Relaxed structures from a DFT study of the asymmetric 27.8° grain boundary (2 -8 7)/(-10 4 1) (Σ13) in L12 Al3Sc

They can include metastable forms and reference structures, such as a clean host or a free molecule. Learned potentials proposed many of the starting structures, and made any amorphous part.

A form of the boundary (246 Al and 82 Sc atoms), relaxed in r2SCAN:
328
Lattice="12.2598 0 -0.0083 4.0866 14.7345 -0.0015 2.883 5.2787 31.7081" pbc="T T T"
Al 6.13 0 0
Al 8.173 7.367 0
Sc 8.859 0.94 0.195
Al 10.899 8.31 0.179
Al 11.584 1.882 0.368
Al 13.618 9.254 0.37
Sc 2.05 2.83 0.552
Al 4.087 10.207 0.578
Al 4.768 3.779 0.758
Al 6.803 11.152 0.765
Sc 7.499 4.717 0.945
Al 9.531 12.089 0.946
Al 10.223 5.667 1.118
Al 12.263 13.034 1.145
Sc 12.942 6.614 1.32
Al 14.985 13.98 1.337
Al 3.407 7.554 1.517
Al 5.45 14.922 1.515
Al 4.082 1.13 1.705
Sc 6.127 8.499 1.714
Al 6.812 2.072 1.885
Al 8.849 9.45 1.882
Al 9.548 3.012 2.079
Sc 11.578 10.385 2.071
Al 12.269 3.957 2.25
Al 14.3 11.338 2.279
Al 2.725 4.908 2.462
Sc 4.758 12.291 2.491
Al 5.441 5.856 2.646
Al 7.487 13.224 2.656
Al 8.174 6.797 2.83
Sc 10.216 14.169 2.824
Al 10.907 7.743 3.021
Al 12.948 15.11 3.065
Sc 11.581 1.321 3.222
Al 13.625 8.682 3.222
Al 2.048 2.271 3.399
Al 4.102 9.631 3.423
Sc 4.77 3.212 3.598
Al 6.796 10.575 3.621
Al 7.5 4.154 3.746
Al 9.525 11.518 3.767
Sc 10.239 5.105 3.942
Al 12.264 12.472 3.979
Al 12.957 6.023 4.15
Al 14.966 13.429 4.218
Sc 3.408 6.98 4.372
Al 5.444 14.361 4.388
Al 8.178 15.304 4.546
Al 6.133 7.911 4.582
Al 6.816 1.493 4.73
Sc 8.847 8.855 4.707
Al 11.584 9.825 4.914
Al 9.59 2.441 5.027
Al 12.284 3.397 5.066
Sc 14.327 10.749 5.079
Al 4.768 11.733 5.326
Al 2.753 4.353 5.368
Al 5.408 5.307 5.502
Sc 7.511 12.665 5.518
Al 8.168 6.236 5.65
Al 10.232 13.587 5.636
Al 10.907 7.195 5.923
Al 13.595 8.093 6.029
Sc 12.921 14.537 5.987
Sc 2.07 1.704 6.218
Al 15.612 15.484 6.183
Al 4.164 9.042 6.271
Al 4.74 2.594 6.475
Sc 7.437 3.604 6.479
Al 6.785 9.99 6.471
Al 9.508 10.87 6.552
Al 10.222 4.559 6.726
Al 12.236 11.885 6.734
Sc 12.885 5.477 6.994
Al 14.987 12.907 7.094
Al 3.327 6.478 7.331
Al 5.396 13.848 7.254
Al 8.931 8.254 7.518
Al 10.811 15.728 7.514
Sc 6.181 7.345 7.608
Al 8.179 14.828 7.569
Al 12.303 2.685 7.764
Sc 11.655 9.386 7.82
Al 14.416 9.942 7.777
Sc 4.654 11.213 8.134
Al 5.424 4.59 8.175
Al 7.45 11.951 8.3
Sc 10.103 12.852 8.333
Al 2.531 3.945 8.363
Al 8.264 5.37 8.367
Sc 9.529 2.485 8.474
Al 11.103 6.857 8.879
Al 13.786 14.535 8.987
Al 4.093 8.598 9.228
Al 6.153 16.004 9.153
Al 9.158 10.221 9.383
Al 7.001 2.927 9.534
Sc 13.482 11.829 9.505
Al 11.552 4.34 9.591
Al 4.197 5.968 9.901
Al 5.948 13.263 9.893
Al 8.668 7.356 10.036
Al 13.673 8.996 10.143
Al 15.749 16.171 10.128
Sc 11.061 14.799 10.164
Al 6.204 10.235 10.265
Sc 4.236 2.985 10.372
Sc 13.622 6.075 10.503
Al 15.698 13.373 10.623
Al 8.951 4.5 10.709
Al 8.219 14.841 10.697
Al 10.997 11.878 10.771
Al 6.135 7.537 10.925
Sc 10.958 8.968 11.134
Al 3.529 10.645 11.097
Al 1.472 3.225 11.195
Al 13.072 16.443 11.164
Sc 8.217 12.069 11.41
Al 6.223 4.786 11.469
Al 10.947 6.199 11.702
Al 13.076 13.583 11.71
Al 3.447 7.815 11.814
Sc 5.524 15.132 11.896
Al 8.213 9.256 12.038
Al 10.276 16.637 12.096
Al 13.048 10.749 12.215
Sc 11.008 3.387 12.286
Al 3.45 4.934 12.379
Al 5.503 12.271 12.44
Sc 8.241 6.434 12.721
Al 10.247 13.774 12.679
Al 13.015 7.91 12.766
Al 15.084 15.276 12.835
Sc 5.51 9.473 13.04
Al 7.562 16.812 12.992
Al 8.244 3.587 13.243
Al 10.261 10.934 13.214
Al 13.029 5.107 13.342
Sc 15.063 12.449 13.412
Al 5.504 6.625 13.559
Al 7.559 13.97 13.556
Al 10.292 8.114 13.772
Sc 12.335 15.47 13.752
Al 15.056 9.64 13.938
Al 17.122 17.012 13.955
Sc 5.498 3.789 14.132
Al 7.554 11.159 14.133
Al 12.328 12.637 14.337
Al 10.298 5.266 14.36
Sc 2.792 6.811 14.492
Al 4.845 14.152 14.531
Al 7.543 8.325 14.731
Al 9.599 15.679 14.725
Sc 12.344 9.809 14.886
Al 14.383 17.172 14.922
Al 2.785 3.971 15.074
Al 4.834 11.336 15.106
Al 7.543 5.473 15.309
Sc 9.597 12.842 15.309
Al 12.333 6.977 15.471
Al 14.379 14.345 15.492
Al 4.834 8.497 15.662
Sc 6.873 15.87 15.662
Al 7.561 2.641 15.855
Al 9.604 10.008 15.855
Sc 12.335 4.145 16.047
Al 14.374 11.519 16.047
Al 4.829 5.671 16.217
Al 6.875 13.039 16.239
Sc 9.611 7.174 16.401
Al 11.665 14.543 16.4
Al 14.374 8.68 16.603
Al 16.423 16.044 16.636
Al 4.825 2.844 16.788
Sc 6.864 10.207 16.823
Al 9.609 4.337 16.985
Al 11.665 11.691 16.978
Al 14.363 5.863 17.179
Sc 16.416 13.205 17.217
Al 8.91 14.75 17.35
Al 6.88 7.379 17.372
Al 11.654 8.857 17.576
Sc 13.71 16.227 17.578
Al 2.086 3.004 17.754
Al 4.152 10.376 17.772
Al 8.916 11.902 17.937
Sc 6.872 4.546 17.958
Al 11.649 6.046 18.154
Al 13.704 13.391 18.15
Sc 4.145 7.567 18.298
Al 6.179 14.909 18.368
Al 8.947 9.082 18.496
Al 10.964 16.429 18.466
Al 11.646 3.204 18.717
Sc 13.698 10.543 18.67
Al 4.124 4.74 18.874
Al 6.193 12.106 18.944
Al 8.961 6.242 19.031
Sc 10.967 13.581 18.989
Al 13.705 7.745 19.27
Al 15.758 15.082 19.331
Sc 8.2 16.629 19.424
Al 6.16 9.267 19.495
Al 8.932 3.379 19.613
Al 10.995 10.76 19.671
Sc 13.684 4.884 19.813
Al 15.761 12.201 19.896
Al 6.132 6.433 20
Al 8.261 13.817 20.008
Al 12.985 15.23 20.24
Sc 10.991 7.947 20.3
Al 6.136 3.573 20.546
Al 17.736 16.791 20.515
Al 15.679 9.371 20.612
Sc 8.25 11.048 20.576
Al 13.073 12.479 20.784
Al 8.211 8.138 20.938
Al 10.989 5.175 21.013
Al 10.256 15.516 21
Al 3.51 6.643 21.086
Sc 5.586 13.941 21.207
Sc 14.972 17.031 21.338
Al 13.004 9.781 21.444
Sc 8.147 5.217 21.546
Al 3.459 3.845 21.582
Al 5.535 11.02 21.566
Al 10.54 12.66 21.674
Al 13.26 6.753 21.816
Al 15.011 14.048 21.809
Al 7.656 15.676 22.119
Sc 5.725 8.187 22.205
Al 12.207 17.089 22.175
Al 10.05 9.795 22.327
Al 15.115 11.418 22.481
Al 13.055 4.012 22.556
Al 5.422 5.48 22.722
Al 8.105 13.159 22.831
Sc 9.679 17.531 23.236
Al 10.944 14.646 23.343
Al 16.677 16.071 23.346
Sc 9.105 7.164 23.376
Al 11.757 8.065 23.409
Al 13.784 15.426 23.534
Sc 14.554 8.803 23.575
Al 4.792 10.074 23.933
Sc 7.553 10.63 23.89
Al 6.905 17.331 23.945
Al 11.029 5.188 24.141
Sc 13.027 12.671 24.101
Al 8.397 4.288 24.195
Al 10.277 11.762 24.191
Al 15.881 13.538 24.379
Al 13.812 6.168 24.456
Al 4.221 7.109 24.616
Sc 6.323 14.539 24.716
Al 6.972 8.131 24.975
Al 8.986 15.457 24.984
Al 9.7 9.146 25.158
Al 12.423 10.026 25.239
Sc 11.771 16.412 25.23
Al 14.468 17.422 25.235
Al 15.044 10.974 25.438
Al 3.596 4.532 25.526
Sc 17.138 18.312 25.492
Sc 6.287 5.479 25.722
Al 5.613 11.923 25.681
Al 8.301 12.821 25.786
Al 8.976 6.429 26.074
Al 11.04 13.78 26.06
Sc 11.697 7.351 26.192
Al 13.8 14.709 26.207
Al 16.455 15.663 26.342
Al 14.44 8.283 26.384
Sc 4.881 9.267 26.63
Al 6.924 16.619 26.644
Al 9.618 17.575 26.682
Al 7.624 10.191 26.795
Sc 10.361 11.161 27.003
Al 12.392 18.523 26.98
Al 13.075 12.105 27.128
Al 11.03 4.712 27.164
Al 13.764 5.655 27.322
Sc 15.8 13.036 27.338
Al 4.242 6.587 27.491
Al 6.251 13.993 27.559
Al 6.944 7.544 27.731
Sc 8.969 14.911 27.768
Al 9.683 8.498 27.942
Al 11.708 15.861 27.963
Al 12.412 9.441 28.089
Sc 14.438 16.804 28.112
Al 15.106 10.385 28.287
Al 17.16 17.745 28.31
Al 5.583 11.334 28.488
Sc 7.627 18.695 28.488
Al 6.26 4.906 28.644
Al 8.301 12.273 28.688
Sc 8.992 5.847 28.886
Al 11.034 13.219 28.88
Al 11.72 6.792 29.053
Al 13.767 14.16 29.064
Sc 14.45 7.725 29.219
Al 16.483 15.108 29.248
Al 4.908 8.678 29.43
Al 6.939 16.059 29.46
Sc 7.63 9.631 29.639
Al 9.66 17.004 29.631
Al 10.359 10.566 29.827
Al 12.396 17.944 29.825
Sc 13.081 11.516 29.996
Al 15.126 18.886 30.004
Al 13.758 5.094 30.195
Al 15.801 12.462 30.193
Al 4.223 6.036 30.373
Sc 6.266 13.402 30.39
Al 6.945 6.982 30.564
Al 8.985 14.349 30.592
Al 9.677 7.927 30.764
Sc 11.709 15.299 30.765
Al 12.405 8.864 30.944
Al 14.44 16.237 30.951
Al 15.121 9.809 31.131
Sc 17.158 17.186 31.158
Al 5.59 10.762 31.339
Al 7.624 18.134 31.342
Al 8.309 11.706 31.53
Sc 10.349 19.076 31.514

A form of the boundary (246 Al and 82 Sc atoms), relaxed in r2SCAN:
328
Lattice="12.2598 0 -0.0002 4.0866 14.7345 0.0094 2.4973 5.0875 31.7415" pbc="T T T"
Al 6.13 0 0
Sc 8.858 0.942 0.183
Al 10.897 8.308 0.181
Al 11.581 1.883 0.368
Al 13.619 9.254 0.365
Sc 2.044 2.829 0.567
Al 4.093 10.205 0.574
Al 4.767 3.774 0.766
Al 6.807 11.15 0.775
Sc 7.497 4.719 0.939
Al 9.531 12.088 0.949
Al 10.218 5.671 1.121
Al 12.26 13.034 1.128
Sc 12.94 6.609 1.321
Al 14.989 13.98 1.328
Al 3.409 7.549 1.511
Al 5.453 14.923 1.526
Al 4.079 1.13 1.718
Sc 6.132 8.5 1.718
Al 6.808 2.074 1.879
Al 8.85 9.451 1.893
Al 9.544 3.014 2.079
Sc 11.574 10.389 2.073
Al 14.304 11.336 2.246
Al 12.265 3.957 2.262
Al 2.722 4.901 2.469
Sc 4.762 12.289 2.497
Al 5.442 5.856 2.65
Al 7.49 13.225 2.671
Al 8.174 6.802 2.834
Sc 10.215 14.171 2.82
Al 10.899 7.744 3.019
Al 12.948 15.114 3.044
Sc 11.582 1.319 3.223
Al 13.617 8.673 3.201
Al 2.047 2.267 3.425
Al 4.114 9.621 3.409
Sc 4.769 3.2 3.616
Al 6.804 10.579 3.638
Al 7.497 4.157 3.734
Al 9.529 11.53 3.786
Al 12.257 12.471 3.949
Sc 10.231 5.107 3.954
Al 12.948 6.02 4.159
Al 14.976 13.424 4.195
Sc 3.397 6.975 4.346
Al 5.453 14.37 4.415
Al 6.126 7.925 4.598
Al 8.184 15.295 4.577
Al 6.821 1.487 4.725
Sc 8.847 8.872 4.733
Al 11.577 9.827 4.907
Al 9.588 2.44 5.023
Sc 14.34 10.744 4.999
Al 12.283 3.396 5.086
Al 4.77 11.714 5.334
Al 2.744 4.345 5.387
Al 5.397 5.306 5.493
Sc 7.494 12.673 5.537
Al 8.164 6.239 5.645
Al 10.24 13.596 5.648
Al 10.901 7.201 5.927
Sc 12.936 14.526 5.919
Al 13.606 8.103 6.021
Al 15.613 15.476 6.167
Sc 2.079 1.694 6.28
Al 4.146 9.028 6.31
Al 4.772 2.539 6.494
Sc 7.427 3.614 6.455
Al 6.809 10.017 6.548
Al 9.494 10.915 6.607
Al 10.213 4.535 6.747
Al 12.358 11.837 6.669
Sc 12.867 5.494 7.016
Al 14.956 12.9 7.092
Al 3.358 6.42 7.293
Al 5.404 13.857 7.293
Al 8.926 8.235 7.545
Al 10.904 15.704 7.498
Sc 6.201 7.31 7.588
Al 14.371 10.024 7.713
Al 12.223 2.681 7.775
Sc 11.615 9.389 7.809
Al 8.345 14.814 7.828
Sc 4.639 11.255 8.145
Al 5.394 4.546 8.172
Al 10.508 12.74 8.208
Al 2.447 3.906 8.376
Al 8.25 5.336 8.368
Al 7.61 12.14 8.384
Sc 9.416 2.42 8.458
Al 11.073 6.874 8.924
Al 13.576 14.458 8.98
Al 6.014 15.943 9.184
Sc 3.912 8.532 9.32
Al 9.03 10.171 9.387
Al 6.867 2.817 9.511
Al 11.385 4.315 9.589
Sc 13.399 11.723 9.556
Al 4.041 5.807 9.929
Al 5.828 13.216 9.928
Al 8.582 7.291 10.055
Sc 10.757 14.688 10.119
Al 15.583 16.104 10.125
Al 13.475 8.894 10.178
Al 6.1 10.162 10.284
Sc 4.099 2.89 10.366
Sc 13.489 5.99 10.572
Al 15.547 13.328 10.631
Al 8.785 4.405 10.719
Al 10.787 11.803 10.7
Al 7.984 14.793 10.847
Al 6.02 7.413 10.909
Al 12.889 16.34 11.144
Al 1.302 3.146 11.208
Sc 10.803 8.935 11.152
Al 3.359 10.591 11.178
Al 6.073 4.667 11.495
Sc 8.02 11.971 11.462
Al 10.772 6.133 11.705
Al 12.85 13.513 11.688
Al 3.249 7.686 11.885
Sc 5.322 15.073 11.933
Al 8.048 9.163 12.064
Al 10.11 16.555 12.105
Al 12.848 10.681 12.24
Sc 10.837 3.306 12.293
Al 3.282 4.808 12.427
Al 5.315 12.192 12.461
Al 10.054 13.679 12.65
Sc 8.063 6.342 12.731
Al 12.825 7.829 12.805
Al 14.887 15.201 12.83
Sc 5.323 9.368 13.026
Al 7.383 16.734 13.008
Al 10.081 10.85 13.222
Al 8.074 3.496 13.252
Al 12.849 5.022 13.367
Sc 14.868 12.371 13.403
Al 5.33 6.523 13.581
Al 7.362 13.883 13.585
Al 10.111 8.027 13.787
Sc 12.146 15.387 13.759
Al 14.868 9.557 13.961
Al 16.939 16.936 13.972
Sc 5.333 3.689 14.167
Al 7.362 11.064 14.161
Al 12.141 12.556 14.339
Al 10.12 5.183 14.372
Sc 2.617 6.716 14.516
Al 4.648 14.07 14.548
Al 7.364 8.234 14.746
Al 9.413 15.594 14.735
Sc 12.148 9.728 14.911
Al 14.198 17.092 14.931
Al 2.608 3.881 15.096
Al 4.649 11.244 15.118
Al 7.374 5.387 15.329
Sc 9.41 12.757 15.308
Al 12.156 6.896 15.483
Al 14.187 14.258 15.491
Al 4.654 8.407 15.68
Sc 6.689 15.781 15.675
Al 7.378 2.554 15.869
Al 9.422 9.921 15.869
Sc 12.154 4.062 16.063
Al 14.189 11.435 16.058
Al 4.656 5.584 16.247
Al 6.687 12.947 16.256
Sc 9.433 7.086 16.431
Al 11.469 14.455 16.409
Al 14.194 8.598 16.62
Al 16.235 15.962 16.642
Al 4.645 2.75 16.807
Sc 6.695 10.114 16.828
Al 9.43 4.249 17.003
Al 11.479 11.608 16.992
Al 14.195 5.773 17.19
Sc 16.226 13.126 17.223
Al 6.702 7.286 17.399
Al 8.723 14.659 17.367
Al 11.481 8.779 17.577
Sc 13.51 16.153 17.571
Al 1.904 2.907 17.766
Al 3.975 10.285 17.777
Sc 6.697 4.455 17.98
Al 8.732 11.816 17.951
Al 11.481 5.959 18.153
Al 13.513 13.319 18.157
Sc 3.975 7.471 18.335
Al 5.994 14.82 18.371
Al 8.762 8.993 18.516
Al 10.769 16.346 18.487
Al 11.46 3.109 18.73
Sc 13.52 10.474 18.712
Al 3.956 4.642 18.908
Al 6.018 12.013 18.933
Sc 10.78 13.501 19.008
Al 8.789 6.163 19.088
Al 13.528 7.65 19.277
Al 15.561 15.035 19.312
Sc 8.006 16.536 19.446
Al 5.995 9.161 19.498
Al 8.734 3.287 19.634
Al 10.795 10.68 19.675
Sc 13.521 4.769 19.805
Al 15.594 12.156 19.854
Al 8.072 13.709 20.033
Al 5.993 6.329 20.051
Al 12.77 15.176 20.243
Sc 10.823 7.872 20.276
Al 17.541 16.696 20.531
Al 5.954 3.503 20.595
Al 15.484 9.252 20.561
Sc 8.04 10.907 20.587
Al 12.823 12.429 20.83
Al 10.859 5.049 20.891
Al 8.056 8.04 21.038
Al 10.059 15.438 21.019
Al 3.297 6.515 21.107
Sc 5.354 13.852 21.166
Sc 14.744 16.952 21.373
Al 12.743 9.681 21.454
Al 3.26 3.739 21.613
Sc 8.086 5.155 21.619
Al 5.368 10.948 21.56
Al 10.261 12.552 21.683
Al 13.015 6.627 21.81
Al 14.803 14.035 21.809
Al 7.458 15.527 22.15
Sc 5.444 8.119 22.183
Al 11.976 17.025 22.227
Al 9.813 9.671 22.351
Sc 14.931 11.311 22.418
Al 12.829 3.899 22.554
Al 5.267 5.384 22.758
Al 7.77 12.969 22.814
Sc 9.427 17.423 23.28
Al 11.233 7.702 23.355
Al 10.593 14.506 23.37
Al 16.397 15.937 23.362
Al 8.335 7.103 23.53
Sc 14.204 8.588 23.593
Al 13.449 15.297 23.567
Al 10.498 5.028 23.91
Sc 7.228 10.454 23.93
Al 4.472 9.819 24.025
Al 6.62 17.161 23.963
Al 7.939 4.138 24.241
Al 9.917 11.607 24.194
Sc 12.642 12.532 24.151
Al 13.44 5.986 24.445
Al 15.485 13.422 24.445
Al 3.887 6.943 24.646
Sc 5.976 14.349 24.723
Al 8.63 15.307 24.991
Al 6.485 8.006 25.069
Al 9.349 8.928 25.132
Al 12.034 9.826 25.19
Al 14.071 17.303 25.244
Sc 11.416 16.228 25.283
Al 14.697 10.814 25.428
Sc 16.764 18.148 25.458
Al 3.23 4.366 25.571
Al 5.237 11.739 25.718
Sc 5.907 5.316 25.819
Al 7.942 12.641 25.812
Al 8.604 6.247 26.091
Al 10.679 13.603 26.093
Sc 11.349 7.17 26.201
Al 13.446 14.536 26.246
Al 14.073 8.128 26.405
Al 16.099 15.497 26.352
Sc 4.503 9.099 26.74
Al 6.56 16.447 26.653
Al 9.255 17.402 26.715
Al 7.266 10.016 26.831
Sc 9.996 10.97 27.006
Al 12.022 18.355 27.014
Al 12.717 11.918 27.14
Al 10.659 4.547 27.162
Al 13.39 5.472 27.323
Sc 15.446 12.867 27.392
Al 3.867 6.418 27.543
Al 5.895 13.822 27.579
Al 6.586 7.371 27.789
Sc 8.612 14.736 27.784
Al 9.314 8.312 27.952
Al 11.346 15.686 28.004
Al 12.039 9.263 28.1
Sc 14.074 16.643 28.122
Al 14.729 10.221 28.329
Al 16.796 17.575 28.314
Al 5.226 11.17 28.538
Sc 7.261 18.523 28.515
Al 5.895 4.728 28.695
Al 7.945 12.098 28.719
Sc 8.628 5.672 28.919
Al 10.669 13.04 28.904
Al 11.353 6.617 29.068
Al 13.401 13.987 29.089
Sc 14.081 7.553 29.241
Al 16.121 14.941 29.27
Al 4.539 8.506 29.492
Al 6.578 15.885 29.476
Sc 7.269 9.453 29.665
Al 9.299 16.829 29.659
Al 9.994 10.391 29.845
Al 12.035 17.769 29.86
Sc 12.711 11.342 30.021
Al 14.764 18.713 30.02
Al 13.39 4.919 30.212
Al 15.434 12.293 30.228
Al 3.855 5.862 30.41
Sc 5.903 13.234 30.417
Al 6.583 6.808 30.61
Al 8.625 14.172 30.617
Al 9.312 7.754 30.789
Sc 11.347 15.123 30.8
Al 12.036 8.693 30.964
Al 14.076 16.068 30.973
Al 14.75 9.637 31.164
Sc 16.799 17.014 31.171
Al 5.224 10.588 31.373
Al 7.262 17.959 31.37
Al 7.946 11.534 31.557
Sc 9.985 18.9 31.555
Al 10.67 12.455 31.742
